Relaxed surfaces of NiFe2O4 (P4122)

Miller indices refer to the conventional cell with roughly a = 5.9 Å, c = 8.3 Å. A slab's termination, or an adsorbate's site, needn't be the most stable one. Unless it was free, the lattice is the bulk crystal's, which may come from another functional.

A (001) slab with OH added as an adsorbate (16 Fe, 1 H, 8 Ni and 33 O atoms, net moment 15 μB), relaxed in r2SCAN with the first 29 atoms held:
58
Lattice="8.3008 0 0 0 8.3008 0 0 0 22.4494" pbc="T T F"
Fe 4.682 6.766 6.746
O 4.958 0.994 6.788
O 3.178 2.925 6.84
O 5.348 5.074 6.804
O 0.95 5.266 6.798
O 7.263 7.126 6.798
O 2.992 7.497 6.816
O 1.269 0.917 6.945
Ni 5.157 3.039 6.91
O 7.119 3.236 6.921
Ni 0.965 7.253 6.908
Fe 3.05 1.101 6.978
Fe 7.366 5.166 6.957
Fe 6.293 0.075 7.791
Fe 2.073 4.148 7.752
Fe 7.257 3.023 8.804
O 5.077 7.194 8.817
O 5.264 3.114 8.927
Ni 5.202 5.125 8.935
O 7.233 5.078 8.925
O 3.152 5.252 8.873
O 1.087 7.293 8.918
Ni 1.056 1.033 8.966
O 3.082 0.954 8.969
O 7.331 1.089 8.996
O 1.002 3.097 8.952
Fe 3.038 7.226 9.056
Fe 4.173 2.068 9.991
Fe 8.279 6.218 9.958
Fe 1.051 3.033 10.931
O 5.234 0.933 11.019
Ni 7.274 1.011 11.029
O 3.045 3.139 11.022
O 7.341 3.068 10.982
O 1.063 5.096 10.976
Ni 3.082 5.167 10.976
O 5.116 5.247 10.962
O 3.165 7.231 11.007
O 7.199 7.275 11.029
O 1.02 1.063 11.057
Fe 5.211 7.188 11.144
Fe 6.212 4.182 12.027
Fe 2.088 8.281 12.195
Fe 5.133 1.041 12.979
Ni 3.175 3.07 13.011
O 1.055 3.265 13.042
O 2.821 5.005 13.021
Fe 1.061 5.199 12.952
Ni 7.33 7.21 13.037
O 5.391 7.431 13.034
O 7.199 0.997 13.106
O 3.236 1.107 13.126
O 5.257 2.985 13.1
O 7.487 5.094 13.138
O 0.984 7.022 13.1
Fe 7.726 2.629 13.8
O 7.556 2.681 15.59
H 7.854 3.422 16.123

A (001) slab (16 Fe, 8 Ni and 32 O atoms, net moment 16 μB), relaxed in r2SCAN with the first 29 atoms held:
56
Lattice="8.3008 0 0 0 8.3008 0 0 0 22.4494" pbc="T T F"
Fe 4.682 6.766 6.746
O 4.958 0.994 6.788
O 3.178 2.925 6.84
O 5.348 5.074 6.804
O 0.95 5.266 6.798
O 7.263 7.126 6.798
O 2.992 7.497 6.816
O 1.269 0.917 6.945
Ni 5.157 3.039 6.91
O 7.119 3.236 6.921
Ni 0.965 7.253 6.908
Fe 3.05 1.101 6.978
Fe 7.366 5.166 6.957
Fe 6.293 0.075 7.791
Fe 2.073 4.148 7.752
Fe 7.257 3.023 8.804
O 5.077 7.194 8.817
O 5.264 3.114 8.927
Ni 5.202 5.125 8.935
O 7.233 5.078 8.925
O 3.152 5.252 8.873
O 1.087 7.293 8.918
Ni 1.056 1.033 8.966
O 3.082 0.954 8.969
O 7.331 1.089 8.996
O 1.002 3.097 8.952
Fe 3.038 7.226 9.056
Fe 4.173 2.068 9.991
Fe 8.279 6.218 9.958
Fe 1.111 3.078 10.893
O 5.218 0.928 11.024
Ni 7.25 0.976 11.014
O 3.063 3.144 11.03
O 1.068 5.105 10.98
Ni 3.095 5.185 10.981
O 5.12 5.24 10.952
O 3.149 7.247 10.997
O 7.187 7.265 11.022
O 0.999 1.102 11.075
O 7.376 3.044 11.136
Fe 5.195 7.173 11.144
Fe 6.159 4.227 12.16
Fe 2.077 8.299 12.196
Fe 5.084 1.017 12.991
Ni 3.185 3.104 13.039
O 2.88 5.071 13.003
Fe 1.1 5.253 12.973
Ni 7.295 7.192 13.039
O 5.332 7.387 13.027
O 7.103 0.924 13.145
O 3.2 1.116 13.149
O 5.188 2.976 13.149
O 1.159 3.348 13.136
O 0.973 7.076 13.108
Fe 7.768 2.616 13.205
O 7.494 5.147 13.162

A (001) slab (16 Fe, 8 Ni and 32 O atoms, net moment 16 μB), relaxed in HSE06+D4 with the first 29 atoms held:
56
Lattice="8.3008 0 0 0 8.3008 0 0 0 22.4494" pbc="T T F"
Fe 4.682 6.766 6.746
O 4.958 0.994 6.788
O 3.178 2.925 6.84
O 5.348 5.074 6.804
O 0.95 5.266 6.798
O 7.263 7.126 6.798
O 2.992 7.497 6.816
O 1.269 0.917 6.945
Ni 5.157 3.039 6.91
O 7.119 3.236 6.921
Ni 0.965 7.253 6.908
Fe 3.05 1.101 6.978
Fe 7.366 5.166 6.957
Fe 6.293 0.075 7.791
Fe 2.073 4.148 7.752
Fe 7.257 3.023 8.804
O 5.077 7.194 8.817
O 5.264 3.114 8.927
Ni 5.202 5.125 8.935
O 7.233 5.078 8.925
O 3.152 5.252 8.873
O 1.087 7.293 8.918
Ni 1.056 1.033 8.966
O 3.082 0.954 8.969
O 7.331 1.089 8.996
O 1.002 3.097 8.952
Fe 3.038 7.226 9.056
Fe 4.173 2.068 9.991
Fe 8.279 6.218 9.958
Fe 1.111 3.073 10.917
O 5.228 0.937 11.029
Ni 7.278 0.98 11.033
O 3.062 3.144 11.022
O 1.071 5.099 10.978
Ni 3.1 5.173 10.966
O 5.127 5.247 10.963
O 3.162 7.249 10.978
O 7.192 7.258 11.022
O 1.027 1.109 11.088
O 7.39 3.052 11.122
Fe 5.209 7.185 11.137
Fe 6.193 4.225 12.09
Fe 2.109 8.298 12.194
Fe 5.118 1.016 12.988
Ni 3.212 3.117 13.033
O 2.851 5.123 13.017
Fe 1.111 5.245 12.955
O 5.323 7.38 13.005
O 5.242 3.001 13.125
O 1.186 3.372 13.096
O 0.999 7.051 13.099
Ni 7.304 7.191 13.056
O 7.106 0.909 13.178
O 3.223 1.118 13.154
O 7.528 5.109 13.151
Fe 7.782 2.607 13.322

A (001) slab with OH added as an adsorbate (16 Fe, 1 H, 8 Ni and 33 O atoms, net moment 15 μB), relaxed in HSE06+D4 with the first 29 atoms held:
58
Lattice="8.3008 0 0 0 8.3008 0 0 0 22.4494" pbc="T T F"
Fe 4.682 6.766 6.746
O 4.958 0.994 6.788
O 3.178 2.925 6.84
O 5.348 5.074 6.804
O 0.95 5.266 6.798
O 7.263 7.126 6.798
O 2.992 7.497 6.816
O 1.269 0.917 6.945
Ni 5.157 3.039 6.91
O 7.119 3.236 6.921
Ni 0.965 7.253 6.908
Fe 3.05 1.101 6.978
Fe 7.366 5.166 6.957
Fe 6.293 0.075 7.791
Fe 2.073 4.148 7.752
Fe 7.257 3.023 8.804
O 5.077 7.194 8.817
O 5.264 3.114 8.927
Ni 5.202 5.125 8.935
O 7.233 5.078 8.925
O 3.152 5.252 8.873
O 1.087 7.293 8.918
Ni 1.056 1.033 8.966
O 3.082 0.954 8.969
O 7.331 1.089 8.996
O 1.002 3.097 8.952
Fe 3.038 7.226 9.056
Fe 4.173 2.068 9.991
Fe 8.279 6.218 9.958
Fe 1.064 3.041 10.926
O 5.236 0.934 11.02
Ni 7.291 1.011 11.028
O 3.047 3.135 11.025
O 7.357 3.074 10.97
O 1.063 5.088 10.981
Ni 3.09 5.161 10.971
O 5.115 5.264 10.963
O 3.174 7.237 10.99
O 7.196 7.266 11.024
O 1.039 1.08 11.068
Fe 5.219 7.201 11.124
Fe 6.215 4.194 11.99
Fe 2.103 8.284 12.192
Fe 1.065 5.187 12.943
Fe 5.149 1.03 12.97
Ni 3.178 3.073 13.021
O 1.054 3.277 13.039
O 2.799 5.03 13.039
Ni 7.334 7.227 13.043
O 5.385 7.428 13.009
O 7.205 1.015 13.119
O 3.247 1.105 13.134
O 5.311 2.992 13.095
O 7.499 5.052 13.138
O 0.997 7.005 13.088
Fe 7.682 2.676 13.78
O 7.561 2.722 15.567
H 7.823 3.47 16.104
